Relaxed crystal structures

Ni2OsO4 (I41/amd), relaxed in r2SCAN+U:
{"group": "I4_1/amd", "origin": 2, "cell": {"a": 6.324, "c": 7.188}, "sites": [["Ni", "8c", 0, 0, 0], ["Os", "4b", 0, 0.25, 0.375], ["O", "16h", 0, 0.0416, 0.716]]}

Ni2HfO4 (I41/amd), relaxed in r2SCAN+U:
{"group": "I4_1/amd", "origin": 2, "cell": {"a": 6.54, "c": 6.579}, "sites": [["Ni", "8c", 0, 0, 0], ["Hf", "4b", 0, 0.25, 0.375], ["O", "16h", 0, 0.0584, 0.6938]]}

NiRh2O4 (Fd-3m), relaxed in HSE06:
{"group": "Fd-3m", "origin": 2, "cell": {"a": 8.483}, "sites": [["Rh", "16c", 0, 0, 0], ["Ni", "8b", 0.375, 0.375, 0.375], ["O", "32e", 0.2397, 0.2397, 0.2397]]}
